Relaxed structures: TiNbAl

Films of TiNbAl were cut with (10-10) or (11-20) faces. Each has the bulk's composition, and bare surfaces. The in-plane lattice was held at the bulk's, and all atoms relaxed.

TiNbAl (P63/mmc), relaxed in PBEsol (VASP):
{"group": "P6_3/mmc", "cell": {"a": 4.575, "c": 5.398}, "sites": [["Al", "2d", "1/3", "2/3", 0.75], ["Nb", "2a", 0, 0, 0], ["Ti", "2c", "1/3", "2/3", 0.25]]}

TiNbAl (P63/mmc), relaxed in SCAN+rVV10 (VASP):
{"group": "P6_3/mmc", "cell": {"a": 4.601, "c": 5.418}, "sites": [["Al", "2d", "1/3", "2/3", 0.75], ["Nb", "2a", 0, 0, 0], ["Ti", "2c", "1/3", "2/3", 0.25]]}

The (10-10) surface of TiNbAl (P63/mmc), 7.9 Å film, relaxed in r2SCAN (VASP):
12
Lattice="4.6068 0 0 0 5.4412 0 0 0 19.6036" pbc="T T F"
Ti 0 1.36 6.525
Al 0 4.081 6.476
Nb 2.303 0.038 7.789
Nb 2.303 2.683 7.789
Ti 0 4.081 9.093
Al 0 1.36 9.155
Al 2.303 4.081 10.449
Ti 2.303 1.36 10.511
Nb 0 2.759 11.815
Nb 0 5.403 11.815
Al 2.303 1.36 13.128
Ti 2.303 4.081 13.078

The (10-10) surface of TiNbAl (P63/mmc), 7.9 Å film, relaxed in PBEsol (VASP):
12
Lattice="4.5751 0 0 0 5.3975 0 0 0 19.6036" pbc="T T F"
Al 0 4.048 6.47
Ti 0 1.349 6.578
Nb 2.288 0.039 7.806
Nb 2.288 2.66 7.806
Ti 0 4.048 9.072
Al 0 1.349 9.181
Al 2.288 4.048 10.423
Ti 2.288 1.349 10.531
Nb 0 2.738 11.798
Nb 0 5.359 11.798
Ti 2.288 4.048 13.026
Al 2.288 1.349 13.134

The (10-10) surface of TiNbAl (P63/mmc), 7.9 Å film, relaxed in SCAN+rVV10 (VASP):
12
Lattice="4.601 0 0 0 5.4172 0 0 0 19.6036" pbc="T T F"
Al 0 4.063 6.46
Ti 0 1.354 6.56
Nb 2.301 0.038 7.797
Nb 2.301 2.67 7.797
Ti 0 4.063 9.079
Al 0 1.354 9.171
Al 2.301 4.063 10.432
Ti 2.301 1.354 10.524
Nb 0 2.747 11.807
Nb 0 5.379 11.807
Ti 2.301 4.063 13.044
Al 2.301 1.354 13.144

The (11-20) surface of TiNbAl (P63/mmc), 9.2 Å film, relaxed in r2SCAN (VASP):
24
Lattice="5.4412 0 0 0 7.9793 0 0 0 19.8627" pbc="T T F"
Al 1.36 1.415 6.343
Al 4.081 6.564 6.343
Ti 4.081 1.335 6.564
Nb 0 3.99 6.622
Nb 2.721 3.99 6.622
Ti 1.36 6.644 6.564
Nb 0 0 8.708
Nb 2.721 0 8.708
Ti 1.36 2.622 8.763
Al 4.081 2.687 8.816
Al 1.36 5.292 8.816
Ti 4.081 5.357 8.763
Al 1.36 1.303 11.047
Al 4.081 6.677 11.047
Ti 4.081 1.368 11.1
Ti 1.36 6.612 11.1
Nb 0 3.99 11.154
Nb 2.721 3.99 11.154
Nb 0 0 13.24
Nb 2.721 0 13.24
Ti 1.36 2.655 13.298
Ti 4.081 5.325 13.298
Al 4.081 2.574 13.519
Al 1.36 5.405 13.519

The (11-20) surface of TiNbAl (P63/mmc), 9.2 Å film, relaxed in PBEsol (VASP):
24
Lattice="5.3975 0 0 0 7.9242 0 0 0 19.8627" pbc="T T F"
Al 1.349 1.393 6.345
Al 4.048 6.531 6.345
Ti 4.048 1.343 6.602
Ti 1.349 6.581 6.602
Nb 0 3.962 6.65
Nb 2.699 3.962 6.65
Nb 0 0 8.711
Nb 2.699 0 8.711
Ti 1.349 2.597 8.748
Ti 4.048 5.328 8.748
Al 4.048 2.671 8.842
Al 1.349 5.253 8.842
Al 1.349 1.291 11.02
Al 4.048 6.633 11.02
Ti 4.048 1.366 11.115
Ti 1.349 6.559 11.115
Nb 0 3.962 11.151
Nb 2.699 3.962 11.151
Nb 0 0 13.212
Nb 2.699 0 13.212
Ti 1.349 2.619 13.261
Ti 4.048 5.306 13.261
Al 4.048 2.569 13.518
Al 1.349 5.356 13.518

The (11-20) surface of TiNbAl (P63/mmc), 9.2 Å film, relaxed in SCAN+rVV10 (VASP):
24
Lattice="5.4172 0 0 0 7.9692 0 0 0 19.8627" pbc="T T F"
Al 1.354 1.42 6.316
Al 4.063 6.549 6.316
Ti 4.063 1.312 6.569
Nb 0 3.985 6.63
Nb 2.709 3.985 6.63
Ti 1.354 6.657 6.569
Nb 0 0 8.712
Nb 2.709 0 8.712
Ti 1.354 2.612 8.755
Al 4.063 2.682 8.813
Al 1.354 5.287 8.813
Ti 4.063 5.357 8.755
Al 1.354 1.303 11.05
Al 4.063 6.667 11.05
Ti 4.063 1.373 11.108
Ti 1.354 6.596 11.108
Nb 0 3.985 11.15
Nb 2.709 3.985 11.15
Nb 0 0 13.233
Nb 2.709 0 13.233
Ti 1.354 2.672 13.294
Ti 4.063 5.297 13.294
Al 4.063 2.564 13.547
Al 1.354 5.405 13.547
